Relaxed structures from a DFT study of Si on C's site near the interface of SiO2 on 4H-SiC(1-100)

They can include metastable forms and reference structures, such as a clean host or a free molecule. Learned potentials proposed many of the starting structures, and made any amorphous part.

A periodic cell (C79H4O69Si113, charge -2), relaxed in r2SCAN:
265
Lattice="12.3112 0 0 0 10.0772 0 -0.1149 0.7693 25.09" pbc="T T T"
Si 7.619 5.173 0.18
Si 4.524 5.286 0.179
C 7.757 7.077 0.197
C 1.483 7.181 0.237
C 4.596 7.199 0.161
H 3.021 10.033 0.171
Si 10.742 5.146 0.349
Si 1.473 5.29 0.309
C 10.738 7.038 0.371
C 6.07 4.584 1.044
Si 6.088 2.699 1.135
Si 3.02 2.786 1.121
C 9.145 4.545 1.119
Si 3.045 7.767 1.136
Si 6.156 7.779 1.056
Si 9.177 2.701 1.22
Si 12.287 2.65 1.154
C 12.293 4.537 1.165
C 3.027 4.68 1.179
Si 9.207 7.762 1.197
Si 12.274 7.761 1.188
C 3.031 9.635 1.195
C 12.225 9.639 1.189
C 6.157 9.662 1.156
C 9.182 9.657 1.174
Si 1.488 0.199 2.045
Si 4.58 0.21 2.024
C 1.519 2.091 2.023
C 4.543 2.108 1.996
Si 7.655 0.196 2.091
Si 10.713 0.19 2.097
C 7.626 2.092 2.058
C 10.734 2.084 2.063
C 6.137 7.124 2.848
Si 6.1 5.224 2.875
Si 9.169 5.217 2.914
Si 12.272 5.204 2.948
Si 3.032 5.255 2.948
C 3.039 7.143 2.916
C 9.197 7.114 2.941
C 12.275 7.105 2.94
Si 1.499 2.711 3.818
Si 4.557 2.716 3.799
Si 7.64 2.711 3.826
Si 10.73 2.707 3.835
C 1.498 4.602 3.835
C 4.573 4.608 3.797
C 7.633 4.6 3.792
C 10.715 4.595 3.808
Si 7.652 7.742 3.813
Si 10.735 7.736 3.841
Si 1.499 7.752 3.832
Si 4.588 7.759 3.787
C 1.485 9.64 3.817
C 4.579 9.648 3.798
C 7.654 9.63 3.839
C 10.722 9.625 3.848
Si 3.03 0.193 4.705
Si 6.108 0.195 4.708
Si 9.188 0.187 4.737
Si 12.265 0.19 4.73
C 3.029 2.088 4.692
C 6.099 2.087 4.675
C 9.187 2.084 4.707
C 12.267 2.087 4.704
Si 1.486 5.23 5.622
Si 4.567 5.233 5.586
Si 7.642 5.231 5.586
Si 10.721 5.228 5.601
C 1.491 7.126 5.604
C 4.576 7.131 5.565
C 7.649 7.124 5.579
C 10.728 7.12 5.605
Si 3.019 2.713 6.479
Si 6.101 2.713 6.453
Si 9.193 2.708 6.494
Si 12.259 2.71 6.494
C 3.031 4.605 6.488
C 6.102 4.601 6.451
C 9.185 4.598 6.472
C 12.249 4.601 6.493
Si 9.187 7.748 6.494
Si 12.261 7.747 6.514
Si 3.035 7.752 6.492
Si 6.112 7.754 6.472
C 3.022 9.641 6.475
C 6.106 9.641 6.471
C 9.19 9.636 6.498
C 12.259 9.635 6.495
C 4.57 2.094 7.31
C 7.639 2.086 7.334
C 1.476 2.091 7.359
C 10.73 2.09 7.39
Si 1.481 10.275 7.392
Si 4.562 10.279 7.36
Si 7.645 10.27 7.372
Si 10.729 10.27 7.407
Si 6.095 5.235 8.228
C 6.118 7.127 8.229
Si 3.027 5.232 8.29
Si 9.19 5.227 8.265
Si 12.245 5.226 8.294
C 3.034 7.129 8.268
C 9.184 7.121 8.258
C 12.25 7.122 8.288
Si 4.556 2.718 9.088
Si 7.634 2.711 9.111
C 7.63 4.601 9.081
Si 4.595 7.757 9.14
Si 7.645 7.753 9.149
C 4.559 9.636 9.114
C 7.645 9.636 9.136
Si 1.463 2.696 9.171
Si 10.745 2.703 9.208
C 1.467 4.595 9.154
C 4.588 4.611 9.151
C 10.707 4.598 9.202
Si 10.702 7.748 9.189
Si 1.487 7.756 9.175
C 1.471 9.638 9.158
C 10.727 9.634 9.174
C 3.045 2.07 9.9
C 6.081 2.08 9.933
C 9.159 2.076 9.988
Si 3.019 10.27 10.025
Si 6.089 10.275 9.992
Si 9.185 10.273 10.044
C -0.039 2.084 10.122
Si 12.261 10.274 10.116
Si 7.62 5.238 10.835
Si 1.462 5.235 10.94
C 1.485 7.139 10.944
C 7.642 7.137 10.926
C 4.641 7.151 10.908
Si 10.704 5.237 11.022
Si 4.626 5.253 10.971
C 10.665 7.132 10.979
Si 2.853 2.783 11.636
Si 5.99 2.69 11.682
C 3.05 4.679 11.725
Si 9.155 2.669 11.763
C 6.183 4.564 11.838
C 9.091 4.553 11.751
Si 3.081 7.741 11.782
Si 12.228 7.749 11.816
Si 6.132 7.823 11.82
C 3.017 9.618 11.789
C 6.082 9.693 11.761
C 9.167 9.68 11.825
C 12.24 4.647 11.925
Si 9.138 7.812 11.862
C 12.225 9.591 11.888
Si 0.078 2.724 12.032
C 4.448 2.129 12.563
C 7.533 2.115 12.578
Si 4.521 10.329 12.645
C 10.627 2.065 12.662
Si 7.598 10.338 12.65
Si 10.707 10.291 12.788
Si 1.479 10.095 12.858
O 8.678 4.945 13.13
O 3.34 6.971 13.228
O 12.139 7.068 13.309
Si 3.025 5.385 13.423
Si 7.137 4.438 13.493
O 6.35 7.501 13.454
O 8.934 7.56 13.501
Si 0.077 5.482 13.6
H 10.572 2.466 13.682
O 7.291 2.83 13.847
O 1.788 8.964 14.04
Si 0.938 1.925 14.073
H 4.566 9.863 14.051
Si 3.968 2.862 14.159
O 1.585 5.282 14.153
O 7.573 9.733 14.176
O 4.107 4.513 14.271
Si 7.621 8.105 14.319
O 2.414 2.611 14.432
O 10.77 9.771 14.369
O 6.633 5.06 14.867
O 11.428 5.088 14.854
O 4.732 2.244 15.436
Si 1.783 8.729 15.61
O 2.759 7.45 15.932
O 7.62 7.831 15.924
Si 11.183 9.396 15.891
O 0.227 8.498 16.042
Si 11.462 4.68 16.408
Si 6.263 5.076 16.43
O 2.417 9.991 16.465
O 11.022 3.13 16.559
O 5.206 6.294 16.59
O 9.953 8.625 16.598
O 11.408 0.577 16.878
Si 4.434 2.784 16.921
Si 4.043 7.338 16.92
O 3.126 3.724 17.123
O 0.634 4.843 17.089
O 7.705 5.179 17.098
O 4.67 8.855 17.074
O 5.674 3.773 17.214
Si 8.5 8.339 17.221
O 10.375 5.535 17.253
Si 11.745 2.004 17.459
Si 3.629 10.038 17.546
O 1.015 2.318 17.665
O 4.293 1.419 17.796
Si 1.668 3.799 17.792
Si 8.949 5.542 18.012
O 7.792 9.629 17.982
O 8.66 7.131 18.341
O 3.388 6.946 18.361
O 11.148 2.159 18.962
O 3.09 9.54 19.003
O 8.962 4.391 19.181
O 1.875 4.207 19.355
Si 8.064 10.219 19.498
Si 3.355 8.035 19.554
O 9.64 9.821 19.618
O 7.934 1.806 19.775
O 4.83 7.965 20.199
Si 8.61 3.263 20.318
O 11.723 8.163 20.344
O 2.121 7.675 20.509
O 7.084 9.353 20.521
Si 11.335 2.167 20.556
Si 10.71 9.387 20.742
Si 1.264 4.317 20.84
O 0.467 5.737 20.983
O 9.944 2.788 21.114
O 0.238 3.091 21.082
Si 0.645 7.348 21.058
Si 6.145 8.127 21.104
O 11.578 10.721 21.077
O 6.923 6.697 21.235
O 7.806 4.192 21.429
O 2.486 4.161 21.931
O 9.704 8.982 21.935
Si 7.803 5.663 22.147
O 9.243 6.442 22.331
O 0.621 7.868 22.579
O 5.537 8.357 22.583
Si 9.389 7.903 23.062
O 2.934 8.959 23.113
Si 2.751 4.517 23.486
Si 1.399 8.78 23.646
Si 4.469 8.935 23.628
O 7.312 5.483 23.697
O 0.756 10.292 23.679
O 4.941 10.511 23.741
O 4.096 5.434 23.752
O 7.631 0.903 23.855
O 10.481 0.868 23.886
O 1.456 5.421 23.894
O 8.015 8.253 23.897
H 10.682 5.505 24.026
O 10.664 8.128 24.043
Si 11.973 1.032 24.563
Si 6.156 1.125 24.557
Si 9.057 1.207 24.6
O 2.859 3.267 24.557
O 5.95 2.736 24.739
O -0.101 2.652 24.759
O 9.07 2.83 24.804

A periodic cell (C79H4O69Si113, charge +3, net moment 1 μB), relaxed in r2SCAN:
265
Lattice="12.3112 0 0 0 10.0772 0 -0.1149 0.7693 25.09" pbc="T T T"
C 7.793 7.059 0.136
Si 7.608 5.147 0.151
Si 4.516 5.289 0.161
C 1.472 7.191 0.229
C 4.606 7.204 0.153
H 3.021 10.046 0.162
Si 10.726 5.122 0.321
Si 1.47 5.299 0.291
C 10.718 7.021 0.328
C 6.065 4.593 1.042
Si 6.079 2.705 1.125
Si 12.281 2.663 1.14
Si 3.015 2.799 1.108
C 9.135 4.55 1.119
Si 3.041 7.782 1.127
Si 6.138 7.804 1.072
C 6.159 9.673 1.149
Si 9.166 2.703 1.216
C 12.285 4.553 1.158
C 3.022 4.693 1.177
Si 9.197 7.812 1.219
Si 12.277 7.792 1.183
C 3.029 9.648 1.187
C 9.18 9.676 1.167
C 12.217 9.658 1.179
Si 1.484 0.216 2.03
Si 4.574 0.224 2.013
C 1.513 2.107 2.021
C 4.537 2.119 1.999
Si 7.645 0.214 2.085
Si 10.712 0.211 2.088
C 7.615 2.103 2.063
C 10.728 2.1 2.063
C 6.134 7.135 2.85
Si 6.092 5.234 2.861
Si 9.16 5.226 2.9
Si 12.262 5.218 2.931
Si 3.026 5.269 2.934
C 9.185 7.127 2.934
C 12.26 7.12 2.931
C 3.034 7.158 2.913
Si 1.493 2.728 3.802
Si 4.55 2.731 3.788
Si 7.63 2.726 3.82
Si 10.722 2.724 3.823
C 1.49 4.617 3.83
C 4.567 4.621 3.796
C 7.624 4.615 3.791
C 10.706 4.612 3.804
Si 1.494 7.77 3.814
Si 4.579 7.776 3.777
Si 7.639 7.762 3.81
Si 10.729 7.758 3.832
C 7.648 9.645 3.842
C 10.715 9.643 3.847
C 1.479 9.656 3.813
C 4.576 9.661 3.799
Si 3.026 0.207 4.689
Si 6.1 0.21 4.703
Si 9.181 0.205 4.727
Si 12.26 0.207 4.713
C 3.022 2.102 4.695
C 6.089 2.102 4.691
C 9.178 2.1 4.709
C 12.262 2.103 4.703
Si 1.48 5.249 5.6
Si 4.564 5.25 5.569
Si 7.632 5.248 5.57
Si 10.71 5.246 5.581
C 1.484 7.143 5.6
C 4.573 7.146 5.567
C 7.641 7.139 5.582
C 10.718 7.137 5.603
Si 3.014 2.73 6.459
Si 6.096 2.728 6.453
Si 9.178 2.728 6.474
Si 12.251 2.73 6.469
C 3.026 4.619 6.487
C 6.094 4.614 6.459
C 9.174 4.615 6.47
C 12.242 4.618 6.488
Si 3.031 7.766 6.47
Si 6.105 7.769 6.463
Si 9.178 7.767 6.478
Si 12.254 7.766 6.489
C 3.02 9.654 6.477
C 6.103 9.656 6.483
C 9.184 9.653 6.502
C 12.255 9.653 6.495
C 4.553 2.1 7.335
C 1.471 2.102 7.361
C 7.635 2.101 7.351
C 10.721 2.107 7.38
Si 1.479 10.284 7.368
Si 4.558 10.281 7.353
Si 7.642 10.284 7.37
Si 10.723 10.285 7.386
Si 6.097 5.252 8.218
Si 9.171 5.254 8.239
C 6.115 7.142 8.239
Si 3.026 5.251 8.263
Si 12.231 5.252 8.261
C 3.032 7.143 8.268
C 9.175 7.144 8.257
C 12.244 7.143 8.283
Si 1.457 2.73 9.114
Si 4.57 2.737 9.073
Si 7.631 2.731 9.106
Si 10.702 2.737 9.143
C 1.46 4.612 9.143
C 7.626 4.616 9.099
Si 1.484 7.768 9.145
Si 4.594 7.762 9.132
Si 7.644 7.77 9.147
C 4.56 9.647 9.133
C 4.582 4.619 9.165
C 10.69 4.623 9.193
Si 10.693 7.772 9.162
C 1.472 9.658 9.161
C 7.648 9.655 9.156
C 10.726 9.66 9.177
C 3.008 2.076 9.96
C 6.078 2.088 9.965
C 9.167 2.095 10.014
Si 3.02 10.251 10.025
Si 6.096 10.278 10.007
C 12.255 2.111 10.092
Si 9.188 10.284 10.054
Si 12.258 10.27 10.09
Si 7.619 5.262 10.84
Si 1.455 5.274 10.893
C 1.487 7.148 10.934
C 4.651 7.144 10.921
C 7.647 7.152 10.937
Si 4.647 5.265 10.96
Si 10.652 5.295 10.974
C 10.653 7.162 10.965
Si 3.115 2.836 11.596
Si 6.052 2.71 11.693
C 3.02 4.659 11.739
Si 9.163 2.706 11.759
Si 12.116 2.87 11.795
C 9.089 4.573 11.787
Si 3.095 7.703 11.767
Si 12.214 7.73 11.788
C 3.054 9.585 11.799
C 6.103 9.7 11.788
C 6.188 4.565 11.867
C 12.208 4.701 11.895
Si 6.151 7.819 11.851
Si 9.135 7.828 11.883
C 12.241 9.585 11.875
C 9.194 9.707 11.856
C 4.486 2.127 12.646
C 7.583 2.117 12.666
C 10.707 2.07 12.746
Si 4.559 10.291 12.691
Si 7.623 10.322 12.705
Si 1.505 9.877 12.823
Si 10.743 10.248 12.833
Si 1.526 2.002 13.221
O 8.685 4.961 13.155
O 3.286 6.969 13.233
O 12.149 7.09 13.297
Si 7.142 4.471 13.545
Si 2.992 5.394 13.459
O 6.367 7.488 13.471
O 8.952 7.57 13.511
Si 0.028 5.512 13.621
H 10.626 2.507 13.752
O 7.328 2.841 13.874
O 1.537 5.217 14.117
H 4.564 9.861 14.104
O 1.748 9.051 14.164
O 7.587 9.716 14.213
Si 3.971 2.874 14.279
O 4.042 4.506 14.313
Si 7.637 8.083 14.366
O 10.913 9.79 14.393
O 2.346 2.535 14.496
O 11.394 5.059 14.834
O 6.552 5.038 14.888
O 4.707 2.224 15.514
Si 1.789 8.675 15.736
O 2.807 7.418 15.92
O 7.64 7.79 15.945
Si 11.228 9.342 15.95
O 0.225 8.37 16.072
O 11.155 3.056 16.448
Si 11.492 4.643 16.411
Si 6.279 5.068 16.493
O 9.937 8.671 16.601
O 2.383 9.951 16.564
O 5.226 6.283 16.657
O 11.614 0.561 16.808
Si 4.452 2.776 17.034
O 0.678 4.842 17.03
O 7.765 5.161 17.037
Si 4.058 7.326 16.982
O 3.155 3.739 17.132
O 4.656 8.853 17.119
O 5.713 3.747 17.26
O 10.401 5.45 17.267
Si 8.5 8.318 17.262
Si 11.813 1.984 17.478
Si 3.617 10.016 17.647
O 1.069 2.337 17.687
Si 1.696 3.832 17.818
O 4.277 1.405 17.867
Si 8.97 5.496 18.025
O 7.762 9.591 17.986
O 8.702 7.091 18.338
O 3.337 6.943 18.38
O 11.132 2.132 18.923
O 3.081 9.514 19.089
O 8.935 4.346 19.174
O 1.871 4.272 19.358
Si 8.045 10.19 19.506
Si 3.329 7.994 19.617
O 9.627 9.786 19.589
O 7.915 1.769 19.772
O 4.814 7.901 20.222
Si 8.594 3.217 20.317
O 11.705 8.127 20.33
Si 11.332 2.141 20.533
O 7.075 9.313 20.52
O 2.099 7.621 20.563
Si 10.708 9.365 20.709
Si 1.246 4.314 20.849
O 0.244 3.06 21.031
O 0.419 5.709 21.029
O 11.58 10.693 21.038
O 9.941 2.751 21.091
Si 0.607 7.318 21.082
Si 6.139 8.091 21.104
O 6.924 6.667 21.232
O 7.799 4.146 21.429
O 2.473 4.146 21.928
O 9.702 8.975 21.918
Si 7.787 5.616 22.128
O 9.231 6.408 22.33
O 0.556 7.879 22.598
O 5.56 8.345 22.595
Si 9.368 7.876 22.999
O 2.93 8.934 23.101
Si 2.748 4.513 23.471
Si 1.393 8.79 23.622
Si 4.469 8.937 23.604
O 4.092 5.433 23.748
O 7.303 5.454 23.686
O 0.761 10.305 23.677
O 4.928 10.512 23.737
O 7.626 0.901 23.847
O 10.479 0.877 23.876
O 1.457 5.426 23.888
O 8.022 8.26 23.907
H 10.671 5.487 23.998
O 10.584 8.159 24.067
Si 6.147 1.135 24.532
Si 11.973 1.052 24.539
Si 9.053 1.223 24.572
O 2.856 3.272 24.56
O 5.946 2.743 24.738
O -0.108 2.669 24.753
O 9.058 2.841 24.803

A periodic cell (C79H4O69Si113, charge +4), relaxed in r2SCAN:
265
Lattice="12.3112 0 0 0 10.0772 0 -0.1149 0.7693 25.09" pbc="T T T"
Si 7.613 5.119 0.124
C 7.871 7.029 0.075
C 4.621 7.204 0.147
Si 4.516 5.287 0.153
C 1.463 7.192 0.222
H 3.021 10.051 0.157
Si 10.72 5.093 0.303
Si 1.47 5.298 0.282
C 10.696 6.995 0.288
C 6.07 4.599 1.035
Si 6.079 2.706 1.123
Si 12.28 2.663 1.136
Si 3.013 2.803 1.1
C 9.135 4.543 1.118
Si 3.034 7.789 1.134
Si 6.103 7.827 1.114
C 6.163 9.679 1.147
Si 9.163 2.696 1.218
C 12.284 4.556 1.152
C 3.023 4.698 1.173
Si 9.189 7.848 1.244
Si 12.281 7.808 1.194
C 3.029 9.652 1.182
C 9.18 9.689 1.165
C 12.212 9.663 1.174
Si 1.483 0.222 2.033
Si 4.566 0.233 2.019
C 1.513 2.112 2.017
C 4.537 2.125 1.996
Si 7.642 0.224 2.095
Si 10.715 0.221 2.096
C 7.613 2.106 2.065
C 10.729 2.105 2.063
Si 6.092 5.234 2.862
Si 9.157 5.226 2.899
Si 12.258 5.22 2.929
Si 3.024 5.272 2.933
C 6.134 7.138 2.857
C 9.181 7.13 2.926
C 12.251 7.123 2.925
C 3.032 7.162 2.911
Si 1.491 2.732 3.804
Si 4.549 2.735 3.791
Si 7.628 2.731 3.826
Si 10.72 2.729 3.827
C 1.487 4.623 3.826
C 4.566 4.627 3.793
C 7.622 4.62 3.79
C 10.703 4.618 3.802
Si 1.491 7.776 3.82
Si 4.568 7.784 3.792
Si 7.634 7.771 3.827
Si 10.729 7.766 3.844
C 7.648 9.65 3.844
C 10.713 9.648 3.847
C 1.477 9.661 3.81
C 4.575 9.667 3.798
Si 3.022 0.214 4.697
Si 6.098 0.217 4.712
Si 9.18 0.212 4.737
Si 12.259 0.214 4.721
C 3.021 2.108 4.693
C 6.087 2.108 4.691
C 9.176 2.106 4.709
C 12.261 2.108 4.703
Si 1.476 5.253 5.603
Si 4.562 5.254 5.573
Si 7.63 5.251 5.576
Si 10.707 5.25 5.586
C 1.48 7.147 5.597
C 7.64 7.143 5.585
C 10.715 7.141 5.603
C 4.57 7.15 5.568
Si 3.012 2.736 6.464
Si 6.094 2.733 6.46
Si 9.176 2.733 6.481
Si 12.249 2.735 6.475
C 3.024 4.625 6.484
C 6.092 4.619 6.459
C 9.172 4.62 6.47
C 12.239 4.623 6.487
Si 3.027 7.771 6.476
Si 6.102 7.775 6.471
Si 9.176 7.772 6.487
Si 12.252 7.771 6.496
C 3.017 9.659 6.477
C 6.101 9.661 6.484
C 9.182 9.658 6.504
C 12.253 9.657 6.495
C 4.551 2.106 7.336
C 1.469 2.107 7.361
C 7.633 2.106 7.353
C 10.719 2.112 7.381
Si 1.477 10.29 7.374
Si 4.555 10.287 7.359
Si 7.64 10.289 7.378
Si 10.721 10.291 7.394
Si 6.094 5.257 8.224
Si 9.169 5.258 8.245
C 6.112 7.146 8.24
Si 3.023 5.256 8.268
Si 12.228 5.257 8.266
C 3.029 7.148 8.267
C 9.173 7.148 8.258
C 12.241 7.147 8.283
Si 1.455 2.736 9.118
Si 4.567 2.741 9.079
Si 7.629 2.736 9.113
Si 10.7 2.741 9.149
C 1.458 4.617 9.143
C 7.623 4.621 9.1
Si 1.481 7.773 9.149
Si 4.591 7.766 9.136
C 4.557 9.652 9.135
C 4.579 4.623 9.165
C 10.688 4.627 9.193
Si 7.641 7.774 9.152
Si 10.69 7.777 9.167
C 1.47 9.663 9.162
C 7.646 9.659 9.158
C 10.724 9.664 9.179
C 3.005 2.082 9.961
C 6.075 2.093 9.967
C 9.165 2.099 10.016
Si 3.018 10.256 10.03
Si 6.094 10.283 10.012
C 12.253 2.116 10.092
Si 9.186 10.289 10.06
Si 12.256 10.274 10.095
Si 7.616 5.266 10.844
Si 1.453 5.279 10.896
C 4.647 7.148 10.921
C 1.485 7.153 10.934
C 7.645 7.156 10.937
Si 4.645 5.269 10.964
Si 10.65 5.299 10.978
C 10.65 7.166 10.965
Si 3.112 2.842 11.599
Si 6.049 2.714 11.697
C 3.016 4.664 11.742
Si 9.163 2.71 11.765
Si 12.117 2.876 11.795
C 9.088 4.576 11.789
Si 3.093 7.707 11.77
Si 12.21 7.735 11.79
C 3.051 9.591 11.802
C 6.1 9.704 11.791
C 6.185 4.568 11.868
C 12.208 4.705 11.893
Si 6.148 7.823 11.853
Si 9.133 7.832 11.885
C 12.239 9.589 11.876
C 9.193 9.712 11.859
C 4.479 2.13 12.649
C 7.581 2.12 12.671
Si 4.556 10.294 12.697
Si 7.621 10.325 12.711
C 10.711 2.073 12.751
Si 1.502 9.874 12.831
Si 10.743 10.251 12.839
Si 1.52 1.999 13.238
O 8.682 4.966 13.156
O 3.288 6.973 13.234
O 12.143 7.094 13.296
Si 7.14 4.475 13.55
Si 2.991 5.399 13.464
O 6.364 7.487 13.469
O 8.95 7.571 13.51
Si 0.026 5.516 13.621
H 10.628 2.513 13.756
O 7.325 2.845 13.877
O 1.534 5.224 14.118
H 4.561 9.863 14.108
O 1.749 9.039 14.163
O 7.583 9.714 14.216
Si 3.969 2.879 14.285
O 4.039 4.51 14.315
Si 7.633 8.081 14.365
O 10.917 9.793 14.396
O 2.343 2.541 14.502
O 11.389 5.055 14.827
O 6.545 5.041 14.89
O 4.707 2.223 15.514
Si 1.788 8.667 15.738
O 2.806 7.41 15.929
O 7.635 7.778 15.942
Si 11.228 9.337 15.953
O 0.225 8.365 16.073
O 11.16 3.048 16.435
Si 11.494 4.636 16.402
Si 6.28 5.063 16.497
O 9.934 8.661 16.595
O 2.383 9.948 16.559
O 5.228 6.278 16.669
O 11.608 0.55 16.822
Si 4.456 2.772 17.036
O 0.681 4.836 17.019
O 7.769 5.15 17.032
Si 4.058 7.32 16.989
O 3.159 3.736 17.132
O 4.654 8.848 17.128
O 5.718 3.742 17.265
O 10.406 5.442 17.264
Si 8.5 8.305 17.254
Si 11.815 1.981 17.471
Si 3.613 10.014 17.645
O 1.071 2.332 17.684
Si 1.697 3.827 17.808
O 4.277 1.4 17.868
Si 8.974 5.489 18.016
O 7.759 9.577 17.98
O 8.704 7.083 18.337
O 3.342 6.939 18.393
O 11.133 2.148 18.917
O 3.07 9.514 19.087
O 8.941 4.343 19.172
O 1.864 4.271 19.35
Si 8.051 10.184 19.487
Si 3.331 7.999 19.617
O 9.636 9.788 19.57
O 7.917 1.759 19.754
O 4.814 7.92 20.235
Si 8.595 3.201 20.296
O 11.728 8.131 20.304
Si 11.333 2.149 20.524
O 7.099 9.307 20.525
O 2.118 7.624 20.587
Si 10.733 9.371 20.67
Si 1.245 4.316 20.838
O 0.237 3.07 21.039
O 0.422 5.714 21.031
O 11.592 10.698 21.024
O 9.935 2.739 21.089
Si 0.617 7.32 21.072
Si 6.148 8.095 21.096
O 6.926 6.664 21.229
O 7.784 4.122 21.411
O 2.474 4.147 21.919
O 9.739 8.961 21.893
Si 7.778 5.589 22.098
O 9.235 6.375 22.303
O 0.538 7.888 22.595
O 5.592 8.349 22.604
Si 9.391 7.844 22.933
O 2.937 8.922 23.104
Si 2.748 4.514 23.457
Si 1.394 8.792 23.607
Si 4.481 8.939 23.59
O 4.093 5.438 23.742
O 7.309 5.434 23.665
O 0.767 10.308 23.677
O 4.925 10.516 23.736
O 7.626 0.889 23.846
O 10.48 0.87 23.873
O 1.459 5.43 23.881
O 8.068 8.251 23.902
H 10.665 5.46 23.98
O 10.554 8.153 24.07
Si 6.147 1.138 24.523
Si 11.975 1.057 24.529
Si 9.054 1.228 24.561
O 2.856 3.278 24.554
O -0.112 2.673 24.749
O 5.952 2.744 24.736
O 9.056 2.843 24.801
